Relaxed structures: AlAs/In0.8125Al0.1875As on In0.4375Ga0.5625As(001)

Each layer is strained to the substrate's lattice, and an alloy is one quasirandom cell.

A superlattice of the two layers (Al29As48In19), relaxed in r2SCAN:
96
Lattice="8.2604 0 0 0 8.2604 0 0 0 34.9866" pbc="T T T"
Al 8.241 4.148 0.643
Al 4.148 4.151 0.65
Al 4.147 8.242 0.645
Al 8.242 8.24 0.61
As 6.197 4.134 2.04
As 2.062 4.151 2
As 2.056 8.238 1.985
As 6.204 8.255 2.025
Al 2.061 2.063 3.357
Al 6.198 2.063 3.394
Al 2.061 6.197 3.393
Al 6.199 6.197 3.405
As 0.008 2.064 4.756
As 4.121 2.063 4.751
As 0.003 6.197 4.773
As 4.127 6.197 4.766
Al 0.003 0.003 6.137
Al 4.127 0.003 6.135
Al 0.003 4.127 6.136
Al 4.127 4.127 6.134
As 2.065 0.001 7.509
As 6.195 0.002 7.505
As 2.064 4.13 7.512
As 6.196 4.129 7.508
Al 2.063 2.063 8.882
Al 6.197 2.063 8.882
Al 2.063 6.198 8.883
Al 6.197 6.198 8.883
As 4.129 2.064 10.247
As 0.001 2.057 10.259
As 0.002 6.204 10.264
As 4.128 6.197 10.252
Al 4.127 0.004 11.624
Al 0.003 4.127 11.621
Al 4.127 4.127 11.617
Al 0.003 0.003 11.655
As 2.084 0.009 13.027
As 6.177 0.004 13.01
As 2.066 4.122 12.996
As 6.195 4.127 12.978
Al 2.084 2.08 14.409
Al 6.178 2.08 14.372
Al 2.083 6.182 14.371
Al 6.179 6.181 14.358
As 8.241 2.056 15.712
As 4.137 6.097 15.748
As 8.255 6.204 15.672
As 4.152 2.164 15.789
In 8.233 4.148 17.275
Al 4.153 4.151 17.26
In 4.154 8.242 17.267
In 8.229 8.241 17.309
As 2.169 4.135 18.689
As 2.082 0.001 18.824
As 6.087 4.233 18.792
As 6.168 8.157 18.926
In 2.11 2.11 20.336
In 6.156 2.103 20.337
In 2.103 6.155 20.343
Al 6.155 6.155 20.344
As 8.161 6.176 21.765
As 0.004 2.073 21.857
As 4.23 6.088 21.887
As 4.132 2.167 21.981
Al 4.145 4.149 23.408
In 8.248 4.149 23.411
In 4.143 8.236 23.404
In 8.245 8.232 23.402
As 2.17 4.144 24.866
As 6.091 4.132 24.888
As 2.074 8.252 24.984
As 6.186 8.259 25.006
In 2.108 2.107 26.531
In 6.158 2.105 26.532
In 2.107 6.158 26.53
In 6.155 6.155 26.531
As 8.26 6.175 28.05
As 8.253 2.083 28.072
As 4.145 2.171 28.202
As 4.133 6.09 28.181
In 8.234 8.245 29.63
Al 4.149 4.145 29.671
In 8.238 4.143 29.666
In 4.15 8.248 29.657
As 2.164 4.132 31.102
As 2.054 0.003 31.186
As 6.095 4.232 31.194
As 6.2 8.16 31.277
In 2.082 2.091 32.725
In 6.181 2.086 32.714
In 2.079 6.174 32.729
Al 6.181 6.176 32.723
As 4.231 6.195 34.24
As 8.16 6.174 34.207
As 4.135 2.066 34.335
As 8.257 2.082 34.3
